Relaxed point defects in ScAl3N4 (Cm)

Each is one defect in a periodic cell, named by the atoms that it adds and removes. Nearby atoms may have rearranged, and its site needn't be the most stable one. Unless it was free, the lattice is the bulk crystal's, which may come from another functional.

One interstitial C atom (Al60CN80Sc20, charge +1, atomic moments summing to 0.6 μB), loosely relaxed in r2SCAN:
161
Lattice="-0.3756 -8.0129 -9.7949 0.3756 -8.0129 9.7949 -11.5639 -6.4103 0.0116" pbc="T T T"
N -6.094 -11.23 -8.567
N -3.501 -9.614 -8.354
N -8.896 -14.045 -7.857
Al -4.404 -11.221 -7.751
Al -10.254 -12.584 -7.629
Al -7.495 -11.188 -7.36
Al -1.816 -9.634 -7.399
N -1.645 -11.23 -6.384
N -7.404 -9.582 -6.379
N -1.644 -8.027 -6.397
N -7.303 -12.69 -6.233
N -10.706 -16.054 -5.899
N -4.832 -11.171 -5.885
N -4.886 -7.993 -5.903
N -10.696 -12.785 -5.835
Al -11.607 -17.654 -5.353
Al -11.598 -14.427 -5.377
Al -5.782 -9.594 -5.385
Al -5.722 -12.73 -5.268
Al -11.612 -11.19 -5.342
Sc -8.858 -16.017 -4.909
Sc -8.834 -12.812 -4.867
Sc -3.037 -11.199 -4.868
Sc -8.843 -9.629 -4.902
Sc -3.071 -8.007 -4.892
N -8.807 -17.615 -3.678
N -8.79 -14.429 -3.672
N -3.044 -12.824 -3.675
N -8.795 -11.215 -3.653
N -3.012 -9.594 -3.657
N -8.8 -8.026 -3.691
N -3.026 -6.407 -3.671
N -0.41 -11.22 -3.45
N -6.157 -9.627 -3.459
N -0.388 -8.011 -3.458
N -6.183 -6.409 -3.464
N -6.162 -16.028 -3.419
N -6.151 -12.814 -3.385
N -0.405 -4.803 -3.442
Al -1.353 -12.819 -2.865
Al -1.327 -9.603 -2.85
Al -7.091 -8.039 -2.908
Al -1.338 -6.411 -2.859
Al -1.366 -3.218 -2.876
Al -7.103 -14.425 -2.844
Al -7.106 -11.214 -2.838
Al -10.293 -8.053 -2.579
Al -10.246 -17.62 -2.502
Al -4.452 -16.028 -2.483
Al -10.234 -14.423 -2.497
Al -4.446 -12.82 -2.459
Al -10.244 -11.223 -2.497
Al -4.452 -9.612 -2.49
Al -4.47 -6.41 -2.501
N -10.15 -19.233 -1.496
N -10.135 -16.025 -1.486
N -4.34 -14.432 -1.47
N -10.136 -12.82 -1.483
N -4.345 -11.209 -1.473
N -10.153 -9.605 -1.497
N -4.367 -8.009 -1.477
N -4.39 -4.812 -1.479
N -7.598 -8.035 -1.059
N -7.603 -17.636 -0.998
N -1.796 -16.031 -1.003
N -7.604 -14.425 -1
N -1.825 -12.826 -1.008
N -7.604 -11.212 -0.99
N -1.816 -9.613 -1
N -1.832 -6.411 -1.007
N -1.864 -3.218 -1.031
Al -8.548 -6.433 -0.867
Al -8.525 -19.228 -0.498
Al -8.511 -16.026 -0.486
Al -2.725 -14.435 -0.483
Al -8.511 -12.823 -0.485
Al -2.727 -11.214 -0.482
Al -8.53 -9.622 -0.502
Al -2.737 -8.016 -0.489
Al -2.761 -4.817 -0.495
Sc -0.056 -3.272 -0.055
Sc -5.774 -17.629 0.013
Sc -11.558 -16.039 0.011
Sc -5.782 -14.418 0.005
Sc -0.008 -12.843 -0.015
Sc -5.777 -11.204 0.015
Sc -5.795 -7.991 0.014
Sc -11.523 -6.461 -0.013
Sc -0.007 -6.433 -0.007
Sc -5.826 -4.815 0.009
C -9.097 -6.748 1.09
N -11.445 -20.879 1.234
N -11.495 -17.656 1.221
N -5.721 -16.018 1.221
N -11.493 -14.436 1.228
N -5.711 -12.814 1.221
N -11.494 -11.242 1.227
N -5.716 -9.592 1.228
N -5.656 -6.397 1.24
N -0.058 -1.687 1.178
N -8.872 -16.015 1.448
N -3.076 -14.425 1.444
N -8.863 -12.839 1.449
N -3.092 -11.218 1.443
N -3.076 -8.017 1.445
N -3.072 -4.795 1.445
N -8.853 -19.178 1.471
N -8.874 -9.673 1.455
Al -9.812 -17.588 2.042
Al -4.037 -16.018 2.037
Al -9.808 -14.425 2.039
Al -4.024 -12.82 2.032
Al -9.811 -11.277 2.039
Al -4.02 -9.611 2.041
Al -3.963 -6.403 2.027
Al -10.018 -8.291 2.069
Al -7.154 -16.008 2.397
Al -1.369 -14.443 2.389
Al -7.147 -12.814 2.397
Al -1.378 -11.228 2.383
Al -7.142 -9.601 2.411
Al -1.369 -8.025 2.385
Al -1.369 -4.809 2.392
Al -6.732 -6.324 2.715
N -7.054 -14.411 3.408
N -1.265 -12.832 3.396
N -7.04 -11.207 3.406
N -1.268 -9.627 3.385
N -1.295 -6.419 3.396
N -6.989 -8.024 3.464
N -10.3 -17.627 3.897
N -10.31 -14.422 3.893
N -4.523 -12.819 3.884
N -10.31 -11.227 3.892
N -4.485 -9.623 3.902
N -4.582 -6.392 3.883
Al -11.219 -16.027 4.392
Al -5.431 -14.415 4.4
Al -11.232 -12.825 4.397
Al -5.417 -11.215 4.405
Al -5.391 -8.056 4.476
Sc -8.485 -14.421 4.894
Sc -2.708 -12.829 4.887
Sc -8.476 -11.203 4.887
Sc -2.665 -9.621 4.908
Sc -2.72 -6.409 4.896
N -8.428 -12.805 6.1
N -2.669 -11.234 6.109
N -2.651 -8.005 6.12
N -5.799 -11.204 6.333
N -0.065 -9.635 6.297
N -0.054 -6.392 6.303
Al -6.727 -12.796 6.894
Al -6.743 -9.612 6.942
Al -0.952 -8.009 6.925
Al -9.91 -12.785 7.223
Al -4.091 -11.218 7.299
N -9.851 -14.425 8.145
N -3.976 -9.617 8.311
N -7.256 -12.824 8.742
Al -2.356 -9.617 9.309

One interstitial B atom (Al27BN36Sc9, charge +3), loosely relaxed in r2SCAN:
73
Lattice="0 -9.6155 0 8.8607 0 4.8887 -8.4851 -4.8078 4.9062" pbc="T T T"
Sc 0.06 -9.55 0.084
Sc 0.061 -3.27 0.084
N 0.049 -1.602 1.198
N 0.027 -7.709 1.361
N 0.027 -5.112 1.361
B -0.227 -6.411 2.032
Al 1.743 -1.603 2.043
Al 1.905 -7.996 2.109
Al 1.904 -4.826 2.109
Al -1.548 -8.162 2.386
Al -1.549 -4.66 2.386
Al -1.395 -1.604 2.392
N -1.104 -6.411 3.216
N -1.254 -9.631 3.407
N 4.502 -8.031 3.366
N 4.502 -4.793 3.366
N -1.254 -3.191 3.407
N 4.554 -1.605 3.399
N -4.514 -9.609 3.896
N 7.112 -9.59 3.931
N 1.31 -8.007 3.914
N -4.457 -6.41 3.919
N 1.309 -4.812 3.914
N -4.515 -3.212 3.896
N 7.113 -3.23 3.933
N 1.256 -1.602 3.879
Al -5.398 -11.218 4.413
Al 0.38 -9.612 4.417
Al -5.409 -8.01 4.411
Al 6.109 -8.028 4.363
Al -5.409 -4.811 4.412
Al 6.109 -4.793 4.364
Al 0.38 -3.207 4.417
Al 6.177 -1.602 4.42
Al 0.516 -6.41 4.53
Sc -2.705 -9.612 4.909
Sc 3.138 -8.018 4.925
Sc -2.59 -6.412 4.889
Sc 3.138 -4.804 4.925
Sc -2.705 -3.21 4.908
Sc 3.091 -1.603 4.867
N -2.643 -11.22 6.089
N 3.135 -9.628 6.101
N -2.624 -7.986 6.111
N 3.092 -6.411 6.148
N -2.624 -4.838 6.11
N 3.134 -3.195 6.1
N -0.013 -9.614 6.337
N -5.837 -8.016 6.334
N 5.712 -8.02 6.313
N -5.837 -4.804 6.337
N 5.711 -4.8 6.314
N -0.013 -3.206 6.337
N 5.768 -1.602 6.343
N -5.752 -11.218 6.354
N -0.031 -6.411 6.352
Al -0.964 -11.218 6.86
Al 4.789 -9.65 6.931
Al 4.776 -6.411 6.937
Al 4.788 -3.17 6.931
Al -0.938 -8.026 6.96
Al -0.938 -4.796 6.958
Al -4.037 -11.22 7.291
Al 1.711 -9.6 7.257
Al -4.07 -7.988 7.28
Al 1.672 -6.412 7.339
Al -4.07 -4.836 7.28
Al 1.711 -3.224 7.258
N 1.87 -11.219 8.249
N 1.788 -8.027 8.346
N 1.787 -4.798 8.346
N -1.496 -11.218 8.729
Sc 0.351 -11.218 9.495

One interstitial B atom (Al27BN36Sc9, charge +1), loosely relaxed in r2SCAN:
73
Lattice="0 -9.6155 0 8.8607 0 4.8887 -8.4851 -4.8078 4.9062" pbc="T T T"
Sc 0.051 -6.402 0.035
Sc 0.052 -0.017 0.036
N 0.038 -4.781 1.216
N 0.039 -1.637 1.217
N 0.021 -8.017 1.252
Al 1.696 -8.015 2.047
Al 1.699 -4.776 2.026
Al 1.701 -1.641 2.028
Al 4.239 -6.319 2.346
Al 4.239 -0.098 2.345
Al -1.432 -8.017 2.402
Al -1.394 -4.814 2.375
Al -1.394 -1.604 2.376
N 4.592 -8.017 3.205
N -1.304 -9.625 3.425
N -1.307 -6.409 3.424
N 4.497 -4.814 3.378
N -1.264 -3.209 3.384
N 4.499 -1.604 3.377
N -4.652 -3.208 3.8
N -4.482 -9.625 3.909
N 1.291 -8.014 3.912
N -4.479 -6.406 3.908
N 1.244 -4.816 3.875
N 7.002 -3.207 3.863
N 1.245 -1.6 3.876
N 7.103 -6.344 3.963
N 7.104 -0.069 3.963
Al -5.468 -11.191 4.357
Al 0.343 -9.617 4.408
Al -5.408 -8.016 4.403
Al 6.27 -8.015 4.353
Al 0.341 -6.414 4.408
Al -5.468 -4.841 4.357
Al 6.133 -4.805 4.409
Al 0.346 -3.208 4.412
Al 6.135 -1.609 4.409
Sc -2.837 -3.211 4.646
Sc 3.057 -11.214 4.881
Sc 3.19 -8.018 4.857
Sc 3.055 -4.82 4.881
Sc -2.653 -9.715 4.972
Sc -2.656 -6.319 4.972
N 3.128 -9.597 6.092
N -2.677 -8.018 6.082
N 3.129 -6.438 6.091
N 3.133 -3.209 6.054
N -2.68 -11.486 6.221
N -2.678 -4.548 6.224
N -5.871 -11.208 6.305
N -0.083 -9.642 6.333
N -5.809 -8.016 6.339
N 5.74 -8.015 6.286
N -0.083 -6.39 6.332
N -5.872 -4.824 6.305
N 5.74 -4.805 6.33
N 0.085 -3.208 6.324
N 5.742 -1.609 6.331
Al 4.825 -9.614 6.924
Al -0.989 -8.016 6.925
Al 4.826 -6.417 6.924
Al 4.794 -3.207 6.852
B -2.709 -12.825 7.034
Al -0.904 -11.324 7.02
Al -0.905 -4.708 7.02
Al 1.666 -9.603 7.254
Al -4.104 -8.017 7.276
Al 1.667 -6.433 7.254
Al 1.747 -3.21 7.281
N 1.788 -11.199 8.262
N 1.814 -8.017 8.287
N 1.788 -4.836 8.262
Sc 0.351 -8.016 9.758

One interstitial B atom (Al27BN36Sc9, charge -1), loosely relaxed in r2SCAN:
73
Lattice="0 -9.6155 0 8.8607 0 4.8887 -8.4851 -4.8078 4.9062" pbc="T T T"
N 0.012 -8.037 1.228
N 0.03 -4.857 1.231
N -0.128 -1.751 1.16
Al 1.721 -4.839 2.038
Al 1.544 -1.856 2.004
Al 1.631 -7.835 2.126
Al -1.394 -8.016 2.446
Al -1.45 -4.816 2.368
Al -1.473 -1.632 2.395
N 2.827 -9.203 2.517
Al 4.68 -9.528 2.656
N -1.324 -9.65 3.395
N -1.372 -6.377 3.421
N 4.503 -4.793 3.381
N -1.351 -3.239 3.407
N 4.631 -1.63 3.417
N 4.761 -7.866 3.52
N -4.573 -9.593 3.842
N -4.583 -6.381 3.816
N -4.528 -3.152 3.778
N 1.032 -7.923 3.936
N 1.21 -4.807 3.891
N 1.135 -1.662 3.854
Al -5.517 -4.728 4.134
Al -5.453 -11.208 4.371
Al 0.289 -9.62 4.374
Al -5.476 -7.988 4.384
Al 0.232 -6.355 4.442
Al 6.121 -4.811 4.368
Al 0.268 -3.226 4.406
Al 6.217 -1.611 4.436
Al 6.283 -7.967 4.508
Sc 3.017 -8.074 4.63
Sc 3.036 -1.541 4.725
Sc -2.767 -12.818 4.898
Sc -8.431 -11.244 4.887
Sc -2.761 -9.601 4.858
Sc -2.801 -6.354 4.904
Sc -8.287 -4.876 4.935
Sc 3.064 -4.815 4.871
N 3.112 -9.585 6.008
N 3.118 -6.491 5.994
N 3.11 -3.139 5.999
N -2.66 -11.192 6.087
N -2.683 -7.996 6.066
B -6.012 -4.976 6.189
N -2.625 -4.774 6.157
N -0.065 -12.788 6.312
N -5.81 -11.198 6.344
N 5.728 -11.192 6.314
N -0.042 -9.604 6.31
N -5.821 -8.114 6.342
N -0.078 -6.403 6.338
N 5.711 -4.799 6.278
N 5.8 -8.009 6.379
Al 4.787 -6.442 6.85
Al 4.789 -3.158 6.83
Al -0.97 -11.191 6.914
Al 4.784 -9.587 6.868
Al -0.994 -8.007 6.886
Al -0.911 -4.787 6.972
Al 1.698 -9.596 7.215
Al 1.677 -6.446 7.17
Al 1.667 -3.152 7.167
Al -4.053 -11.207 7.304
Al -4.08 -8.004 7.287
N 1.734 -4.796 8.06
N 1.808 -11.2 8.24
N 1.787 -8.003 8.252
N -1.457 -8.038 8.74
N -1.364 -14.411 8.83
N -1.357 -11.161 8.789
Sc 0.333 -8.112 9.719

One interstitial B atom (Al27BN36Sc9, charge -3), loosely relaxed in r2SCAN:
73
Lattice="0 -9.6155 0 8.8607 0 4.8887 -8.4851 -4.8078 4.9062" pbc="T T T"
N -0.011 -7.958 1.247
N 0.023 -4.792 1.238
N -0.013 -1.624 1.248
Al 1.679 -7.977 2.079
Al 1.714 -4.79 2.059
Al 1.682 -1.596 2.077
Al -1.418 -11.218 2.426
Al -1.416 -7.976 2.427
Al -1.454 -4.791 2.394
N 2.617 -9.583 2.76
N -1.323 -9.598 3.402
N 4.7 -7.944 3.389
N -1.4 -6.356 3.446
N 4.542 -4.787 3.368
N -1.396 -3.222 3.444
N 4.697 -1.632 3.388
N -4.539 -6.44 3.684
N -4.534 -3.132 3.682
N -4.557 -9.593 3.852
N 1.047 -7.892 3.934
N 1.19 -4.788 3.903
N 1.058 -1.682 3.933
Al -5.409 -4.784 4.174
Al -5.444 -11.23 4.379
Al 0.303 -9.596 4.379
Al -5.446 -7.956 4.382
Al 6.259 -8.012 4.408
Al 0.228 -6.346 4.449
Al 6.163 -4.787 4.358
Al 0.231 -3.228 4.447
Al 6.259 -1.562 4.408
Sc 3.028 -8.089 4.624
Sc 3.032 -1.488 4.632
Sc 3.066 -4.79 4.836
Sc -2.864 -12.873 4.945
Sc -8.448 -11.203 4.904
Sc -2.743 -9.593 4.864
Sc -8.449 -7.994 4.906
Sc -2.865 -6.313 4.949
Sc -8.153 -4.792 4.975
N 3.146 -6.478 5.932
N 3.146 -3.103 5.932
N 3.125 -9.594 6.012
N -2.638 -11.199 6.072
N -2.636 -7.989 6.074
B -5.728 -4.791 6.095
N -2.422 -4.784 6.183
N -0.026 -9.595 6.332
N 5.794 -8.017 6.3
N 5.739 -4.788 6.252
N 5.791 -1.557 6.299
N 0.013 -12.776 6.359
N -5.808 -11.165 6.377
N -5.809 -8.028 6.38
N 0.012 -6.411 6.362
Al 4.816 -6.447 6.78
Al 4.817 -3.129 6.777
Al -0.945 -11.205 6.904
Al 4.804 -9.594 6.858
Al -0.943 -7.984 6.905
Al -0.798 -4.786 7.015
Al 1.716 -9.593 7.228
Al 1.756 -6.435 7.175
Al 1.754 -3.138 7.174
Al -4.048 -11.203 7.283
Al -4.049 -7.988 7.281
Al -3.949 -4.787 7.308
N 1.833 -4.785 8.055
N 1.814 -11.187 8.261
N 1.813 -8 8.263
N -1.38 -11.173 8.769
N -1.38 -8.016 8.771
N -1.271 -14.403 8.852

One interstitial B atom (Al27BN36Sc9, charge -2, atomic moments summing to 0.5 μB), loosely relaxed in r2SCAN:
73
Lattice="0 -9.6155 0 8.8607 0 4.8887 -8.4851 -4.8078 4.9062" pbc="T T T"
N 0.017 -7.976 1.238
N 0.03 -4.787 1.229
N 0.02 -1.597 1.24
Al 1.641 -7.949 2.138
Al 1.717 -4.786 2.052
Al 1.643 -1.624 2.143
Al -1.41 -11.208 2.416
Al -1.41 -7.984 2.418
Al -1.442 -4.789 2.392
N 2.529 -9.593 2.579
N -1.305 -9.597 3.403
N 4.669 -7.962 3.393
N -1.384 -6.366 3.434
N 4.525 -4.787 3.366
N -1.382 -3.21 3.432
N 4.669 -1.614 3.392
N -4.545 -6.439 3.694
N -4.543 -3.134 3.695
N -4.548 -9.594 3.861
N 1.193 -4.788 3.898
N 1.093 -11.291 3.973
N 1.087 -7.898 3.97
Al -5.429 -4.787 4.089
Al -5.444 -11.222 4.375
Al 0.306 -9.595 4.402
Al -5.443 -7.966 4.374
Al 6.242 -8.011 4.406
Al 6.152 -4.787 4.359
Al 6.243 -1.563 4.404
Al 0.233 -6.348 4.452
Al 0.235 -3.226 4.452
Sc 3.048 -8.07 4.685
Sc 3.053 -1.508 4.691
Sc 3.061 -4.789 4.843
Sc -2.852 -12.879 4.945
Sc -8.457 -11.198 4.898
Sc -2.732 -9.595 4.872
Sc -8.456 -7.991 4.899
Sc -2.852 -6.31 4.946
Sc -8.209 -4.787 4.929
N 3.127 -9.595 6.037
N 3.159 -6.47 5.951
B -5.598 -4.781 6.042
N 3.158 -3.11 5.953
N -2.649 -11.206 6.077
N -2.648 -7.984 6.078
N -2.391 -4.786 6.18
N -0.035 -9.595 6.339
N 5.797 -8.019 6.301
N 5.744 -4.788 6.259
N 5.796 -1.557 6.299
N 0.008 -12.767 6.354
N -5.82 -11.194 6.372
N -5.82 -7.993 6.373
N 0.009 -6.423 6.356
Al 4.832 -6.444 6.792
Al 4.833 -3.133 6.793
Al -0.955 -11.206 6.905
Al 4.812 -9.594 6.872
Al -0.954 -7.984 6.906
Al -0.774 -4.788 7.009
Al 1.704 -9.596 7.239
Al 1.741 -6.449 7.165
Al 1.74 -3.128 7.164
Al -4.059 -11.21 7.282
Al -4.058 -7.981 7.282
Al -3.907 -4.787 7.308
N 1.794 -4.787 8.022
N 1.809 -11.191 8.267
N 1.809 -8 8.267
N -1.283 -14.402 8.849
N -1.396 -11.178 8.771
N -1.395 -8.011 8.773

One interstitial B atom (Al27BN36Sc9, charge +2, atomic moments summing to 0.6 μB), loosely relaxed in r2SCAN:
73
Lattice="0 -9.6155 0 8.8607 0 4.8887 -8.4851 -4.8078 4.9062" pbc="T T T"
Sc 0.039 -6.407 0.024
Sc 0.04 -0.011 0.025
N 0.01 -8.017 1.246
N 0.034 -4.794 1.205
N 0.034 -1.624 1.205
Al 1.692 -8.016 2.036
Al 1.694 -4.777 2.026
Al 1.694 -1.64 2.026
Al -1.423 -8.017 2.424
Al 4.235 -6.293 2.359
Al -1.393 -4.819 2.368
Al -1.393 -1.599 2.368
Al 4.235 -0.125 2.359
N 4.632 -8.016 3.208
N -1.306 -9.628 3.434
N -1.308 -6.406 3.433
N 4.503 -4.803 3.384
N -1.252 -3.209 3.368
N 4.503 -1.614 3.383
N -4.638 -3.208 3.806
N -4.48 -9.633 3.92
N 1.298 -8.015 3.903
N -4.479 -6.398 3.918
N 7.08 -6.393 3.922
N 1.243 -4.814 3.877
N 1.244 -1.601 3.878
N 7.081 -0.02 3.923
Al -5.474 -11.198 4.36
Al 0.35 -9.615 4.398
Al -5.407 -8.016 4.413
Al 0.349 -6.416 4.399
Al -5.474 -4.835 4.36
Al 6.137 -4.811 4.402
Al 0.347 -3.208 4.407
Al 6.137 -1.603 4.402
Al 6.259 -8.015 4.461
Sc -2.808 -3.21 4.622
Sc 3.055 -11.216 4.884
Sc 3.178 -8.018 4.858
Sc 3.055 -4.818 4.884
Sc -2.659 -9.709 4.97
Sc -2.661 -6.324 4.97
N 3.135 -9.593 6.091
N -2.675 -8.017 6.08
N 3.135 -6.442 6.09
N 3.12 -3.209 6.061
N -2.667 -11.504 6.25
N -5.866 -11.21 6.311
N -0.071 -9.627 6.323
N -5.814 -8.016 6.341
N 5.739 -8.016 6.32
N -0.072 -6.404 6.324
N -5.866 -4.822 6.311
N 5.743 -4.81 6.324
N -2.666 -4.53 6.252
N 0.039 -3.208 6.341
N 5.744 -1.606 6.324
Al 4.792 -3.208 6.846
Al 4.823 -9.623 6.936
Al -0.985 -8.016 6.926
Al 4.823 -6.409 6.935
B -2.837 -12.824 6.973
Al -0.852 -11.261 6.999
Al -0.852 -4.77 7
Al 1.683 -9.594 7.258
Al -4.109 -8.017 7.275
Al 1.683 -6.44 7.258
Al 1.734 -3.21 7.28
N 1.779 -11.2 8.259
N 1.824 -8.017 8.288
N 1.779 -4.835 8.258
N -1.472 -8.015 8.769
Sc 0.363 -8.016 9.758

One interstitial Zn atom (Al27N36Sc9Zn, charge +2), relaxed in r2SCAN:
73
Lattice="0 -9.6155 0 8.8607 0 4.8887 -8.4851 -4.8078 4.9062" pbc="T T T"
Sc 0.033 -9.608 0.023
N -0.146 -7.956 1.172
N 0.085 -4.846 1.244
N -0.035 -1.619 1.18
Al 1.492 -7.979 2.022
Al 1.669 -1.599 1.995
Al 1.759 -4.818 2.065
Al -1.388 -11.203 2.421
Al -1.467 -7.999 2.447
Al -1.38 -4.832 2.385
Al 5.267 -0.102 2.969
N -1.296 -9.614 3.43
N 4.577 -8.019 3.399
N 4.499 -4.775 3.431
N -1.208 -3.214 3.352
N -1.332 -6.395 3.451
N 4.622 -1.686 3.538
N 1.264 -11.197 3.855
N -4.55 -9.62 3.91
N 6.947 -9.634 3.875
N 1.196 -8.008 3.87
N -4.583 -6.409 3.879
N 1.268 -4.82 3.909
N -4.514 -12.875 4.014
Al -5.592 -4.867 4.237
Al -5.447 -11.215 4.413
Al 0.326 -9.617 4.414
Al -5.458 -8.018 4.41
Al 0.31 -6.406 4.408
Al 6.121 -4.798 4.425
Al 0.389 -3.196 4.357
Al 6.198 -7.918 4.537
Al 6.219 -1.764 4.596
Sc 3.048 -8.03 4.841
Sc -2.727 -9.574 4.91
Sc -8.441 -8.054 4.921
Sc -2.774 -6.365 4.925
Sc 3.076 -4.8 4.933
Sc -2.529 -3.153 4.852
Sc 3.078 -1.611 4.893
N -6.228 -14.387 6.093
N -2.664 -11.202 6.109
N 3.123 -9.613 6.086
N -2.669 -7.969 6.136
N 3.119 -6.448 6.08
N -2.631 -4.728 6.158
N 3.153 -3.192 6.157
Zn -4.603 -13.381 6.289
N -0.038 -12.772 6.284
N -0.033 -9.606 6.339
N -0.045 -6.427 6.32
N 5.747 -4.818 6.35
N -5.789 -11.294 6.378
N 5.752 -11.239 6.433
N -5.818 -7.998 6.36
N 5.714 -8.017 6.376
Al -0.969 -11.183 6.92
Al 4.787 -9.624 6.947
Al -0.971 -8.013 6.941
Al 4.787 -6.422 6.927
Al -0.802 -4.789 6.904
Al 4.825 -3.227 6.978
Al 1.664 -12.779 7.24
Al 1.663 -6.462 7.23
Al 1.692 -9.615 7.273
Al -4.095 -7.992 7.315
Al -4.026 -11.138 7.354
N 1.667 -4.813 8.153
N 1.808 -11.223 8.293
N 1.799 -8.021 8.285
N -1.469 -11.189 8.773
N -1.394 -8.068 8.818
Sc 0.351 -11.177 9.752

One interstitial Zn atom (Al27N36Sc9Zn), loosely relaxed in r2SCAN:
73
Lattice="0 -9.6155 0 8.8607 0 4.8887 -8.4851 -4.8078 4.9062" pbc="T T T"
N -0.442 -8.016 1.052
N -0.058 -4.758 1.207
N -0.057 -1.66 1.21
Al 1.223 -8.011 1.932
Al 1.658 -4.822 1.983
Al 1.658 -1.592 1.982
Al -1.431 -4.793 2.432
Al -1.431 -1.621 2.433
Al -1.524 -8.014 2.552
N 4.611 -4.822 3.395
N -1.326 -3.207 3.438
N 4.614 -1.594 3.395
N -1.297 -9.641 3.456
N -1.299 -6.387 3.456
N 1.169 -8.014 3.786
N 4.89 -8.014 3.829
N 1.253 -4.82 3.841
N -4.62 -3.206 3.84
N 1.256 -1.592 3.84
N -4.583 -9.654 3.911
N -4.586 -6.373 3.911
Al -5.568 -11.218 4.293
Al -5.571 -4.811 4.287
Al 0.335 -9.623 4.396
Al -5.437 -8.015 4.423
Al 0.334 -6.406 4.396
Al 0.338 -3.206 4.357
Al 6.201 -4.75 4.473
Al 6.201 -1.667 4.475
Sc 3.101 -8.014 4.763
Al 6.498 -8.016 4.795
Sc 3.108 -4.832 4.812
Sc 3.109 -1.579 4.811
Sc -8.407 -11.153 4.889
Sc -2.74 -9.66 4.932
Sc -2.742 -6.372 4.933
Sc -8.408 -4.879 4.889
Sc -2.74 -12.827 5.008
N 3.149 -9.587 6.033
N 3.149 -6.441 6.033
N 3.19 -3.206 6.004
N -6.379 -14.345 6.05
N -6.371 -11.298 6.054
N -2.353 -11.2 6.126
N -2.634 -8.017 6.091
N -2.342 -4.836 6.126
N 0.057 -9.555 6.302
N 0.062 -6.479 6.302
N 0.101 -3.206 6.268
Zn -4.937 -12.841 6.391
N -5.818 -8.015 6.356
N 5.745 -4.814 6.357
N 5.743 -1.599 6.358
N 5.706 -8.013 6.563
Al -0.689 -11.202 6.913
Al 4.78 -9.617 6.943
Al -0.938 -8.015 6.895
Al 4.779 -6.41 6.944
Al -0.68 -4.831 6.914
Al 4.818 -3.207 6.91
Al 1.733 -9.562 7.209
Al 1.734 -6.47 7.21
Al 1.758 -3.205 7.164
Al -4.052 -8.015 7.289
Al -3.278 -14.326 7.687
Al -3.285 -11.32 7.687
N 1.724 -11.205 8.121
N 1.72 -4.824 8.118
N 1.844 -8.016 8.285
N -1.429 -11.165 8.754
N -1.406 -8.016 8.766
N -1.429 -4.868 8.753
Sc 0.389 -8.015 9.759

One interstitial Zn atom (Al27N36Sc9Zn, charge -2), loosely relaxed in r2SCAN:
73
Lattice="0 -9.6155 0 8.8607 0 4.8887 -8.4851 -4.8078 4.9062" pbc="T T T"
Sc 0.107 -0.032 0.078
N 1.967 -9.6 1.126
N -0.354 -7.943 1.125
N -0.144 -1.69 1.225
N -0.104 -4.702 1.267
N 2.65 -3.17 1.469
Al 1.409 -7.882 1.993
Al 1.618 -4.765 2.002
Al 1.569 -1.621 1.989
Al -1.49 -11.245 2.47
Al -1.482 -4.785 2.467
Al -1.477 -7.989 2.599
Al 4.666 -6.653 2.638
N 4.548 -4.848 3.373
N 4.672 -1.589 3.417
N -1.338 -9.658 3.476
N -1.4 -6.355 3.537
N -1.385 -3.196 3.493
N -4.664 -12.793 3.789
N 1.229 -11.203 3.848
N 1.041 -7.997 3.827
N -4.667 -6.403 3.836
N -4.557 -9.622 3.902
N 5.015 -8.032 3.854
N 1.193 -4.802 3.873
Al -5.541 -11.19 4.308
Al -5.549 -4.805 4.288
Al 0.29 -9.622 4.406
Al -5.459 -8.026 4.42
Al 0.258 -6.393 4.45
Al 6.167 -4.834 4.414
Al 0.289 -3.189 4.407
Al 6.234 -1.689 4.529
Sc 3.101 -8.021 4.616
Al 6.572 -7.949 4.817
Sc 3.062 -4.853 4.808
Sc 3.117 -1.569 4.785
Sc -8.331 -11.102 4.928
Sc -2.755 -9.666 4.967
Sc -2.879 -6.257 5.041
Sc -2.818 -12.924 5.066
N -6.358 -11.13 6.002
N 3.123 -9.57 6.001
N 3.167 -6.491 5.986
N 3.18 -3.203 5.967
N -2.663 -7.984 6.089
N -2.566 -11.257 6.19
N -2.064 -4.825 6.191
N 0.121 -12.741 6.308
N -0.035 -9.595 6.309
N 5.719 -4.818 6.338
N 5.712 -11.214 6.371
N 0.127 -6.531 6.351
Zn -4.888 -13.514 6.528
N 5.758 -8.014 6.573
Al 4.768 -9.586 6.927
Al -0.961 -8.005 6.897
Al 4.786 -6.439 6.915
Al 4.791 -3.207 6.894
Al -0.859 -11.222 6.97
Al -0.453 -4.831 7.014
Al 1.689 -9.585 7.182
Al 1.799 -6.513 7.221
Al 1.783 -3.146 7.173
Al -4.058 -8.009 7.313
Al -3.023 -4.735 7.75
N 1.776 -11.182 8.126
N 1.676 -4.813 8.089
N 1.82 -8.059 8.296
N -1.305 -11.14 8.821
N -1.451 -8.051 8.763
N -1.357 -4.896 8.829
Sc 0.337 -8.025 9.751
